Relaxed structures: P63mc AlN(10-10) on R-3m LaCuO2(01-12)

6 cells of AlN(10-10) on 4 of LaCuO2(01-12), with [1-210] along [01-1-1]; the film is strained by +2.8% and −2.4% in the plane and +0.1% along its normal. The learned potential PET-MAD placed the film on the substrate, for up to three pairs of terminations. DFT then relaxed up to 6 Å on each side of the interface, with the rest of the substrate held and the rest of the film rigid, and the same atoms of each slab alone.

The interface (84 Al, 24 Cu, 24 La, 84 N and 48 O atoms), relaxed in r2SCAN+rVV10:
264
Lattice="0 6.0539 0 -15.3276 0 0 0 0 50.4" pbc="T T F"
O -15.324 4.649 7.646
O -11.492 4.649 7.646
O -7.66 4.649 7.646
O -3.828 4.649 7.646
La -13.408 5.849 8.13
La -9.576 5.849 8.13
La -5.744 5.849 8.13
La -1.912 5.849 8.13
Cu -15.321 2.964 8.221
Cu -11.489 2.964 8.221
Cu -7.657 2.964 8.221
Cu -3.825 2.964 8.221
O -15.322 1.242 8.725
O -11.49 1.242 8.725
O -7.659 1.242 8.725
O -3.827 1.242 8.725
O -13.407 5.856 10.48
O -9.575 5.856 10.48
O -5.743 5.856 10.48
O -1.911 5.856 10.48
La -11.495 1.182 11.124
La -7.663 1.182 11.124
La -3.831 1.182 11.124
La 0 1.182 11.124
Cu -13.408 4.185 11.149
Cu -9.576 4.185 11.149
Cu -5.744 4.185 11.149
Cu -1.912 4.185 11.149
O -13.411 2.508 11.794
O -9.579 2.508 11.794
O -5.747 2.508 11.794
O -1.915 2.508 11.794
O -11.496 1.064 13.558
O -7.664 1.064 13.558
O -3.832 1.064 13.558
O 0 1.064 13.558
La -13.412 2.416 14.215
La -9.58 2.416 14.215
La -5.748 2.416 14.215
La -1.916 2.416 14.215
Cu -11.496 5.443 14.215
Cu -7.664 5.443 14.215
Cu -3.832 5.443 14.215
Cu 0 5.443 14.215
O -11.496 3.768 14.873
O -7.664 3.768 14.873
O -3.832 3.768 14.873
O 0 3.768 14.873
O -13.412 2.276 16.647
O -9.58 2.276 16.647
O -5.748 2.276 16.647
O -1.916 2.276 16.647
Cu -13.412 0.602 17.304
Cu -9.58 0.602 17.304
Cu -5.748 0.602 17.304
Cu -1.916 0.602 17.304
La -11.496 3.629 17.304
La -7.664 3.629 17.304
La -3.832 3.629 17.304
La 0 3.629 17.304
O -13.412 4.981 17.962
O -9.58 4.981 17.962
O -5.748 4.981 17.962
O -1.916 4.981 17.962
O -7.668 3.615 19.731
O -3.853 3.59 19.72
O -15.22 3.433 19.759
O -11.594 3.454 19.773
La -5.764 5.225 20.269
Cu -7.772 1.946 20.393
Cu -3.73 1.917 20.36
La -1.879 4.776 20.412
La -13.415 4.91 20.372
La -9.625 4.856 20.412
Cu -15.216 1.786 20.496
Cu -11.623 1.819 20.539
O -7.912 0.223 20.934
O -3.572 0.198 20.898
O -15.252 0.135 21.238
O -11.612 0.165 21.28
O -5.754 0.962 22.292
Cu -5.752 2.714 22.407
O -5.755 4.471 22.493
O -9.531 4.828 22.842
O -1.971 4.752 22.848
La -4.029 5.932 23.249
La -7.437 5.918 23.317
Cu -9.188 3.175 23.415
Cu -2.325 3.13 23.527
La -0.282 0.213 23.716
Cu -13.351 3.171 23.654
La -11.312 0.19 23.763
O -13.401 4.92 24.04
O -13.396 1.441 24.115
O -8.795 1.547 24.07
O -2.696 1.511 24.248
N -5.386 1.57 25.771
N -5.422 4.655 25.777
N -0.36 4.707 25.812
Al -13.793 1.621 25.902
N -10.721 1.571 25.932
Al -8.887 1.618 25.853
Al -3.535 1.63 25.86
N -0.31 1.574 25.882
Al -13.831 4.671 25.85
N -10.657 4.693 25.872
Al -8.885 4.604 26.134
Al -3.675 4.606 26.209
N -8.037 0.097 26.647
Al -6.087 3.083 26.556
Al -0.938 3.139 26.641
Al -6.065 0.117 26.652
Al -11.291 3.13 26.691
N -8.049 3.087 26.696
N -13.175 3.164 26.734
N -13.154 0.093 26.779
N -2.902 0.097 26.774
Al -0.976 0.105 26.783
N -2.868 3.103 26.783
Al -11.276 0.105 26.861
Al -13.806 0.1 28.548
Al -8.661 0.105 28.535
N -5.494 0.093 28.499
Al -13.804 3.139 28.526
N -10.593 3.135 28.509
Al -8.679 3.105 28.537
N -5.487 3.121 28.457
N -0.381 3.136 28.507
N -10.566 0.096 28.586
Al -3.58 0.112 28.561
N -0.381 0.098 28.567
Al -3.57 3.099 28.558
N -13.147 1.623 29.435
Al -11.231 1.628 29.439
N -8.024 1.608 29.431
Al -6.103 1.617 29.406
Al -1 1.628 29.43
N -13.144 4.642 29.445
Al -11.23 4.63 29.447
N -8.032 4.631 29.418
Al -6.107 4.625 29.404
N -2.943 4.634 29.44
Al -1.014 4.631 29.434
N -2.926 1.607 29.455
Al -13.786 1.611 31.218
N -10.594 1.612 31.212
Al -8.677 1.611 31.218
N -5.485 1.612 31.212
Al -3.568 1.611 31.218
N -0.375 1.612 31.212
Al -13.786 4.638 31.218
N -10.594 4.639 31.212
Al -8.677 4.638 31.218
N -5.485 4.639 31.212
Al -3.568 4.638 31.218
N -0.375 4.639 31.212
N -13.15 0.098 32.131
Al -11.232 0.098 32.125
N -8.041 0.098 32.131
Al -6.123 0.098 32.125
N -2.932 0.098 32.131
Al -1.014 0.098 32.125
N -13.15 3.125 32.131
Al -11.232 3.125 32.125
N -8.041 3.125 32.131
Al -6.123 3.125 32.125
N -2.932 3.125 32.131
Al -1.014 3.125 32.125
Al -13.786 0.098 33.908
N -10.594 0.098 33.902
Al -8.677 0.098 33.908
N -5.485 0.098 33.902
Al -3.568 0.098 33.908
N -0.375 0.098 33.902
Al -13.786 3.125 33.908
N -10.594 3.125 33.902
Al -8.677 3.125 33.908
N -5.485 3.125 33.902
Al -3.568 3.125 33.908
N -0.375 3.125 33.902
N -13.15 1.612 34.821
Al -11.232 1.612 34.815
N -8.041 1.612 34.821
Al -6.123 1.612 34.815
N -2.932 1.612 34.821
Al -1.014 1.612 34.815
N -13.15 4.639 34.821
Al -11.232 4.639 34.815
N -8.041 4.639 34.821
Al -6.123 4.639 34.815
N -2.932 4.639 34.821
Al -1.014 4.639 34.815
Al -13.786 1.611 36.598
N -10.594 1.612 36.592
Al -8.677 1.611 36.598
N -5.485 1.612 36.592
Al -3.568 1.611 36.598
N -0.375 1.612 36.592
Al -13.786 4.638 36.598
N -10.594 4.639 36.592
Al -8.677 4.638 36.598
N -5.485 4.639 36.592
Al -3.568 4.638 36.598
N -0.375 4.639 36.592
N -13.15 0.098 37.511
Al -11.232 0.098 37.505
N -8.041 0.098 37.511
Al -6.123 0.098 37.505
N -2.932 0.098 37.511
Al -1.014 0.098 37.505
N -13.15 3.125 37.511
Al -11.232 3.125 37.505
N -8.041 3.125 37.511
Al -6.123 3.125 37.505
N -2.932 3.125 37.511
Al -1.014 3.125 37.505
Al -13.774 0.098 39.295
N -10.588 0.098 39.286
Al -8.665 0.098 39.295
N -5.478 0.098 39.286
Al -3.556 0.098 39.295
N -0.369 0.098 39.286
Al -13.774 3.125 39.295
N -10.588 3.125 39.286
Al -8.665 3.125 39.295
N -5.478 3.125 39.286
Al -3.556 3.125 39.295
N -0.369 3.125 39.286
N -13.148 1.611 40.191
Al -11.249 1.611 40.152
N -8.039 1.611 40.191
Al -6.14 1.611 40.152
N -2.93 1.611 40.191
Al -1.03 1.611 40.152
N -13.148 4.638 40.191
Al -11.249 4.638 40.152
N -8.039 4.638 40.191
Al -6.14 4.638 40.152
N -2.93 4.638 40.191
Al -1.03 4.638 40.152
N -10.562 1.611 41.993
N -5.453 1.611 41.993
N -0.344 1.611 41.993
N -10.562 4.638 41.993
N -5.453 4.638 41.993
N -0.344 4.638 41.993
Al -13.752 1.611 42.054
Al -8.643 1.611 42.054
Al -3.534 1.611 42.054
Al -13.752 4.637 42.054
Al -8.643 4.637 42.054
Al -3.534 4.637 42.054
Al -11.365 0.098 42.631
Al -6.256 0.098 42.631
Al -1.147 0.098 42.631
Al -11.365 3.125 42.631
Al -6.256 3.125 42.631
Al -1.147 3.125 42.631
N -13.113 0.097 42.825
N -8.004 0.097 42.825
N -2.894 0.097 42.825
N -13.113 3.124 42.825
N -8.004 3.124 42.825
N -2.894 3.124 42.825

The strained slab of P63mc AlN(10-10) alone (84 Al and 84 N atoms), relaxed in r2SCAN+rVV10:
168
Lattice="0 6.0539 0 -15.3276 0 0 0 0 30.24" pbc="T T F"
N -10.566 1.624 6.64
N -5.457 1.624 6.641
N -0.347 1.624 6.64
N -10.566 4.651 6.641
N -5.457 4.651 6.64
N -0.347 4.651 6.64
Al -13.929 1.624 6.844
Al -8.82 1.624 6.844
Al -3.711 1.624 6.844
Al -13.929 4.651 6.844
Al -8.82 4.651 6.844
Al -3.711 4.651 6.844
Al -11.203 0.111 7.414
Al -6.094 0.111 7.414
Al -0.985 0.111 7.415
Al -11.203 3.138 7.415
Al -6.094 3.138 7.414
Al -0.985 3.138 7.414
N -13.124 0.111 7.488
N -8.015 0.111 7.488
N -2.906 0.111 7.488
N -13.124 3.138 7.488
N -8.015 3.138 7.488
N -2.906 3.138 7.488
Al -13.806 0.111 9.32
N -10.6 0.111 9.282
Al -8.697 0.111 9.32
N -5.491 0.111 9.282
Al -3.588 0.111 9.32
N -0.382 0.111 9.282
Al -13.806 3.138 9.32
N -10.6 3.138 9.282
Al -8.697 3.138 9.32
N -5.491 3.138 9.282
Al -3.588 3.138 9.32
N -0.382 3.138 9.282
N -13.151 1.624 10.196
Al -11.225 1.625 10.179
N -8.042 1.624 10.196
Al -6.116 1.625 10.179
N -2.933 1.625 10.196
Al -1.007 1.625 10.179
N -13.151 4.651 10.196
Al -11.225 4.652 10.179
N -8.042 4.651 10.196
Al -6.116 4.652 10.179
N -2.933 4.651 10.196
Al -1.007 4.652 10.179
Al -13.794 1.625 11.977
N -10.602 1.625 11.971
Al -8.685 1.625 11.977
N -5.492 1.625 11.971
Al -3.575 1.625 11.977
N -0.383 1.625 11.971
Al -13.794 4.652 11.977
N -10.602 4.652 11.971
Al -8.685 4.652 11.977
N -5.492 4.652 11.971
Al -3.575 4.652 11.977
N -0.383 4.652 11.971
N -13.158 0.111 12.89
Al -11.24 0.112 12.883
N -8.049 0.111 12.89
Al -6.131 0.112 12.883
N -2.94 0.111 12.89
Al -1.022 0.112 12.883
N -13.158 3.138 12.89
Al -11.24 3.138 12.883
N -8.049 3.138 12.89
Al -6.131 3.138 12.883
N -2.94 3.138 12.89
Al -1.022 3.138 12.883
Al -13.794 0.111 14.667
N -10.602 0.112 14.661
Al -8.685 0.111 14.667
N -5.492 0.112 14.661
Al -3.575 0.111 14.667
N -0.383 0.112 14.661
Al -13.794 3.138 14.667
N -10.602 3.139 14.661
Al -8.685 3.138 14.667
N -5.492 3.139 14.661
Al -3.575 3.138 14.667
N -0.383 3.139 14.661
N -13.158 1.625 15.579
Al -11.24 1.625 15.573
N -8.049 1.625 15.579
Al -6.131 1.625 15.573
N -2.94 1.625 15.579
Al -1.022 1.625 15.573
N -13.158 4.652 15.579
Al -11.24 4.652 15.573
N -8.049 4.652 15.579
Al -6.131 4.652 15.573
N -2.94 4.652 15.579
Al -1.022 4.652 15.573
Al -13.794 1.625 17.357
N -10.602 1.625 17.351
Al -8.685 1.625 17.357
N -5.492 1.625 17.351
Al -3.575 1.625 17.357
N -0.383 1.625 17.351
Al -13.794 4.652 17.357
N -10.602 4.652 17.351
Al -8.685 4.652 17.357
N -5.492 4.652 17.351
Al -3.575 4.652 17.357
N -0.383 4.652 17.351
N -13.158 0.111 18.269
Al -11.24 0.112 18.263
N -8.049 0.111 18.269
Al -6.131 0.112 18.263
N -2.94 0.111 18.269
Al -1.022 0.112 18.263
N -13.158 3.138 18.269
Al -11.24 3.138 18.263
N -8.049 3.138 18.269
Al -6.131 3.138 18.263
N -2.94 3.138 18.269
Al -1.022 3.138 18.263
N -10.595 0.111 20.045
N -5.486 0.111 20.045
N -0.377 0.111 20.045
N -10.595 3.138 20.045
N -5.486 3.138 20.045
N -0.377 3.138 20.045
Al -13.782 0.111 20.054
Al -8.673 0.111 20.054
Al -3.563 0.111 20.054
Al -13.782 3.138 20.054
Al -8.673 3.138 20.054
Al -3.563 3.138 20.054
N -13.156 1.624 20.949
Al -11.257 1.625 20.911
N -8.047 1.624 20.949
Al -6.147 1.625 20.911
N -2.938 1.624 20.949
Al -1.038 1.625 20.911
N -13.156 4.651 20.949
Al -11.257 4.651 20.911
N -8.047 4.651 20.949
Al -6.147 4.651 20.911
N -2.938 4.651 20.949
Al -1.038 4.651 20.911
Al -13.76 1.624 22.813
N -10.57 1.624 22.752
Al -8.651 1.624 22.813
N -5.461 1.624 22.752
Al -3.542 1.624 22.813
N -0.351 1.624 22.752
Al -13.76 4.651 22.813
N -10.57 4.651 22.752
Al -8.651 4.651 22.813
N -5.461 4.651 22.752
Al -3.542 4.651 22.813
N -0.351 4.651 22.752
Al -11.373 0.111 23.389
Al -6.264 0.111 23.389
Al -1.155 0.111 23.389
Al -11.373 3.138 23.389
Al -6.264 3.138 23.389
Al -1.155 3.138 23.389
N -13.12 0.11 23.584
N -8.011 0.11 23.584
N -2.902 0.11 23.584
N -13.12 3.137 23.584
N -8.011 3.137 23.584
N -2.902 3.137 23.584
